Relaxed structures: Cmcm CsCuO(110) on P-3m1 BaMg2As2(0001)

4 cells of CsCuO(110) on 7 of BaMg2As2(0001), with [1-10] along [5-4-10]; the film is strained by +4.1% and −0.3% in the plane and −0.9% along its normal. The learned potential PET-MAD placed the film on the substrate, for up to three pairs of terminations. DFT then relaxed up to 6 Å on each side of the interface, with the rest of the substrate held and the rest of the film rigid, and the same atoms of each slab alone.

The interface (42 As, 21 Ba, 40 Cs, 40 Cu, 42 Mg and 40 O atoms), relaxed in r2SCAN+rVV10:
225
Lattice="-2.234 11.6083 0 -8.9361 -7.7389 0 0 0 60.48" pbc="T T F"
Mg -8.941 -2.578 6.791
Mg -4.473 -2.578 6.791
Mg -6.707 1.292 6.791
Mg -2.239 1.292 6.791
Mg -8.941 5.161 6.791
Mg -4.473 5.161 6.791
Mg -2.239 9.03 6.791
As -8.939 -5.159 7.368
As -6.705 -1.289 7.368
As -2.237 -1.289 7.368
As -8.939 2.58 7.368
As -4.471 2.58 7.368
As -6.705 6.449 7.368
As -2.237 6.449 7.368
Ba -8.934 -7.734 9.565
Ba -6.7 -3.865 9.565
Ba -8.934 0.005 9.565
Ba -4.466 0.005 9.565
Ba -6.7 3.874 9.565
Ba -2.232 3.874 9.565
Ba -4.466 7.744 9.565
As -8.936 -2.58 11.671
As -4.468 -2.58 11.671
As -6.702 1.29 11.671
As -2.234 1.29 11.671
As -8.936 5.159 11.671
As -4.468 5.159 11.671
As -2.234 9.029 11.671
Mg -8.936 -5.159 12.469
Mg -6.702 -1.29 12.469
Mg -2.234 -1.29 12.469
Mg -8.936 2.58 12.469
Mg -4.468 2.58 12.469
Mg -6.702 6.449 12.469
Mg -2.234 6.449 12.469
Mg -8.936 -2.58 14.366
Mg -4.468 -2.58 14.366
Mg -6.702 1.29 14.366
Mg -2.234 1.29 14.366
Mg -8.936 5.159 14.366
Mg -4.468 5.159 14.366
Mg -2.234 9.029 14.366
As -8.936 -5.159 15.165
As -6.702 -1.29 15.165
As -2.234 -1.29 15.165
As -8.936 2.58 15.165
As -4.468 2.58 15.165
As -6.702 6.449 15.165
As -2.234 6.449 15.165
Ba -6.702 -3.869 17.282
Ba -8.936 0 17.282
Ba -4.468 0 17.282
Ba 0 0 17.282
Ba -6.702 3.869 17.282
Ba -2.234 3.869 17.282
Ba -4.468 7.739 17.282
As -8.936 -2.58 19.4
As -4.468 -2.58 19.4
As -6.702 1.29 19.4
As -2.234 1.29 19.4
As -8.936 5.159 19.4
As -4.468 5.159 19.4
As -2.234 9.029 19.4
Mg -8.936 -5.159 20.198
Mg -6.702 -1.29 20.198
Mg -2.234 -1.29 20.198
Mg -8.936 2.58 20.198
Mg -4.468 2.58 20.198
Mg -6.702 6.449 20.198
Mg -2.234 6.449 20.198
Mg -8.936 -2.58 22.095
Mg -4.468 -2.58 22.095
Mg -6.702 1.29 22.095
Mg -2.234 1.29 22.095
Mg -8.936 5.159 22.095
Mg -4.468 5.159 22.095
Mg -2.234 9.029 22.095
As -8.936 -5.159 22.894
As -6.702 -1.29 22.894
As -2.234 -1.29 22.894
As -8.936 2.58 22.894
As -4.468 2.58 22.894
As -6.702 6.449 22.894
As -2.234 6.449 22.894
Ba -4.488 -0.03 24.864
Ba -0.014 0.048 24.899
Ba -6.684 3.965 24.947
Ba -8.99 -0.059 24.974
Ba -6.706 -3.919 25.15
Ba -2.095 3.962 25.141
Ba -4.469 7.641 25.122
As -6.742 1.323 26.961
As -2.296 1.293 27.015
As -2.271 9.076 27.181
As -4.447 -2.659 27.304
As -8.814 -2.551 27.267
As -8.88 5.145 27.286
Mg -9.005 2.627 27.371
Mg -4.562 2.58 27.398
As -4.288 5.154 27.368
Mg -2.312 -1.194 27.486
Mg -6.617 -1.189 27.629
Mg -6.539 6.132 28.341
Mg -9.014 -6.07 28.371
Mg -1.782 6.615 28.358
Cs -6.912 -3.755 30.037
Cs -4.346 8.567 30.175
O -9.231 -6.137 30.34
Cs -7.983 1.788 30.31
Cs -3.079 2.927 30.253
O -6.523 6.301 30.347
O -1.538 7.038 30.32
Cu -1.299 0.326 31.24
Cu -9.04 -1.305 31.295
Cu -10.056 4.74 31.271
Cu -7.586 5.152 31.304
Cu -5.128 5.612 31.323
O -5.385 0.681 31.362
Cu -2.601 6.024 31.391
Cu -3.832 -0.127 31.744
Cu -6.472 -0.679 31.79
O -2.244 -0.901 32.186
O -8.679 4.018 32.205
O -7.653 -1.973 32.27
O -3.745 4.971 32.311
Cs -9.526 -4.133 33.138
Cs -10.745 1.785 33.08
Cs -4.58 -3.206 33.171
Cs -5.709 2.833 33.209
Cs -7.573 -1.013 35.031
Cs -2.546 -0.045 35.031
Cs -8.69 4.791 35.031
Cs -3.663 5.759 35.031
O -9.744 -3.145 35.996
O -4.717 -2.177 35.996
O -10.861 2.66 35.996
O -5.834 3.627 35.996
Cu -8.271 -3.991 36.659
Cu -5.761 -3.503 36.658
Cu -9.388 1.813 36.659
Cu -6.878 2.301 36.658
Cu -4.362 2.78 36.659
Cu -1.852 3.268 36.658
Cu -5.479 8.584 36.659
Cu -2.969 9.072 36.658
O -6.798 -4.836 37.322
O -7.915 0.969 37.322
O -2.888 1.936 37.322
O -4.005 7.74 37.322
Cs -8.986 -6.968 38.289
Cs -10.103 -1.163 38.289
Cs -5.076 -0.196 38.289
Cs -6.193 5.608 38.289
Cs -7.029 -3.836 40.164
Cs -8.146 1.969 40.164
Cs -3.12 2.936 40.164
Cs -4.237 8.74 40.164
O -9.2 -5.967 41.129
O -10.318 -0.163 41.129
O -5.291 0.804 41.129
O -6.408 6.608 41.129
Cu -8.845 -1.01 41.791
Cu -6.335 -0.522 41.791
Cu -3.818 -0.043 41.791
Cu -1.308 0.445 41.791
Cu -9.962 4.794 41.791
Cu -7.452 5.282 41.791
Cu -4.935 5.762 41.791
Cu -2.425 6.25 41.791
O -7.371 -1.854 42.454
O -2.345 -0.887 42.454
O -8.489 3.95 42.454
O -3.462 4.917 42.454
Cs -9.559 -3.986 43.422
Cs -4.533 -3.019 43.422
Cs -10.676 1.818 43.422
Cs -5.65 2.785 43.422
Cs -7.603 -0.854 45.297
Cs -2.577 0.113 45.297
Cs -8.72 4.95 45.297
Cs -3.694 5.917 45.297
O -9.774 -2.986 46.261
O -4.748 -2.019 46.261
O -10.891 2.818 46.261
O -5.865 3.785 46.261
Cu -8.302 -3.833 46.924
Cu -5.792 -3.345 46.924
Cu -9.419 1.971 46.924
Cu -6.909 2.459 46.924
Cu -4.392 2.939 46.924
Cu -1.882 3.427 46.924
Cu -5.509 8.743 46.924
Cu -2.999 9.231 46.924
O -6.828 -4.677 47.587
O -7.945 1.127 47.587
O -2.919 2.094 47.587
O -4.036 7.899 47.587
Cs -9.016 -6.809 48.555
Cs -10.133 -1.005 48.555
Cs -5.106 -0.038 48.555
Cs -6.223 5.767 48.555
Cs -7.003 -3.815 50.439
Cs -8.12 1.989 50.439
Cs -3.094 2.956 50.439
Cs -4.211 8.76 50.439
O -9.208 -5.871 51.496
O -10.325 -0.066 51.496
O -5.298 0.901 51.496
O -6.415 6.705 51.496
Cu -8.847 -0.961 52.077
Cu -6.343 -0.475 52.071
Cu -3.821 0.007 52.077
Cu -1.317 0.493 52.071
Cu -9.964 4.843 52.077
Cu -7.46 5.33 52.071
Cu -4.938 5.811 52.077
Cu -2.434 6.297 52.071
O -7.374 -1.853 52.637
O -2.348 -0.886 52.637
O -8.491 3.951 52.637
O -3.464 4.918 52.637
Cs -9.591 -3.901 53.646
Cs -4.565 -2.934 53.646
Cs -10.708 1.903 53.646
Cs -5.682 2.87 53.646

The strained slab of Cmcm CsCuO(110) alone (40 Cs, 40 Cu and 40 O atoms), relaxed in r2SCAN+rVV10:
120
Lattice="-2.234 11.6083 0 -8.9361 -7.7389 0 0 0 38.4" pbc="T T F"
Cs -6.98 -3.899 7.4
Cs -8.113 1.902 7.401
Cs -3.085 2.867 7.401
Cs -4.189 8.676 7.401
O -9.208 -5.965 8.353
O -10.324 -0.159 8.355
O -5.297 0.807 8.355
O -6.415 6.613 8.353
Cu -8.854 -1.051 8.924
Cu -6.33 -0.567 8.925
Cu -3.827 -0.085 8.924
Cu -1.303 0.399 8.924
Cu -9.972 4.753 8.921
Cu -7.447 5.238 8.924
Cu -4.945 5.721 8.922
Cu -2.42 6.205 8.925
O -7.375 -1.938 9.506
O -2.348 -0.972 9.506
O -8.492 3.867 9.505
O -3.467 4.834 9.505
Cs -9.567 -4.02 10.564
Cs -4.543 -3.053 10.566
Cs -10.688 1.785 10.567
Cs -5.663 2.752 10.565
Cs -7.553 -1.029 12.444
Cs -2.527 -0.061 12.444
Cs -8.67 4.775 12.444
Cs -3.644 5.743 12.444
O -9.724 -3.161 13.409
O -4.698 -2.193 13.409
O -10.841 2.644 13.409
O -5.815 3.611 13.409
Cu -8.252 -4.007 14.072
Cu -5.742 -3.519 14.071
Cu -9.369 1.797 14.072
Cu -6.859 2.285 14.071
Cu -4.342 2.764 14.072
Cu -1.832 3.252 14.071
Cu -5.459 8.568 14.072
Cu -2.949 9.056 14.071
O -6.778 -4.852 14.735
O -7.895 0.952 14.735
O -2.869 1.92 14.735
O -3.986 7.724 14.735
Cs -8.966 -6.984 15.702
Cs -10.083 -1.179 15.702
Cs -5.056 -0.212 15.702
Cs -6.173 5.592 15.702
Cs -7.01 -3.852 17.577
Cs -8.127 1.953 17.577
Cs -3.1 2.92 17.577
Cs -4.217 8.724 17.577
O -9.181 -5.984 18.541
O -10.298 -0.179 18.541
O -5.271 0.788 18.541
O -6.388 6.592 18.541
Cu -8.825 -1.026 19.204
Cu -6.316 -0.538 19.204
Cu -3.799 -0.059 19.204
Cu -1.289 0.429 19.204
Cu -9.942 4.778 19.204
Cu -7.432 5.266 19.204
Cu -4.916 5.746 19.204
Cu -2.406 6.234 19.204
O -7.352 -1.87 19.867
O -2.325 -0.903 19.867
O -8.469 3.934 19.867
O -3.442 4.901 19.867
Cs -9.54 -4.002 20.835
Cs -4.513 -3.035 20.835
Cs -10.657 1.802 20.835
Cs -5.63 2.769 20.835
Cs -7.584 -0.87 22.71
Cs -2.557 0.097 22.71
Cs -8.701 4.934 22.71
Cs -3.674 5.901 22.71
O -9.755 -3.002 23.674
O -4.728 -2.035 23.674
O -10.872 2.802 23.674
O -5.845 3.769 23.674
Cu -8.282 -3.849 24.337
Cu -5.772 -3.361 24.337
Cu -9.399 1.955 24.337
Cu -6.889 2.443 24.337
Cu -4.373 2.923 24.337
Cu -1.863 3.411 24.337
Cu -5.49 8.727 24.337
Cu -2.98 9.215 24.337
O -6.809 -4.693 25
O -7.926 1.111 25
O -2.899 2.078 25
O -4.016 7.883 25
Cs -8.997 -6.825 25.968
Cs -10.114 -1.021 25.968
Cs -5.087 -0.054 25.968
Cs -6.204 5.751 25.968
Cs -6.984 -3.831 27.852
Cs -8.101 1.973 27.852
Cs -3.074 2.94 27.852
Cs -4.191 8.744 27.852
O -9.188 -5.887 28.909
O -10.305 -0.083 28.909
O -5.279 0.885 28.909
O -6.396 6.689 28.909
Cu -8.828 -0.977 29.489
Cu -6.324 -0.491 29.484
Cu -3.801 -0.009 29.489
Cu -1.297 0.477 29.484
Cu -9.945 4.827 29.489
Cu -7.441 5.313 29.484
Cu -4.918 5.795 29.489
Cu -2.414 6.281 29.484
O -7.354 -1.869 30.049
O -2.328 -0.902 30.049
O -8.472 3.935 30.049
O -3.445 4.902 30.049
Cs -9.572 -3.917 31.059
Cs -4.545 -2.95 31.059
Cs -10.689 1.887 31.059
Cs -5.662 2.854 31.059
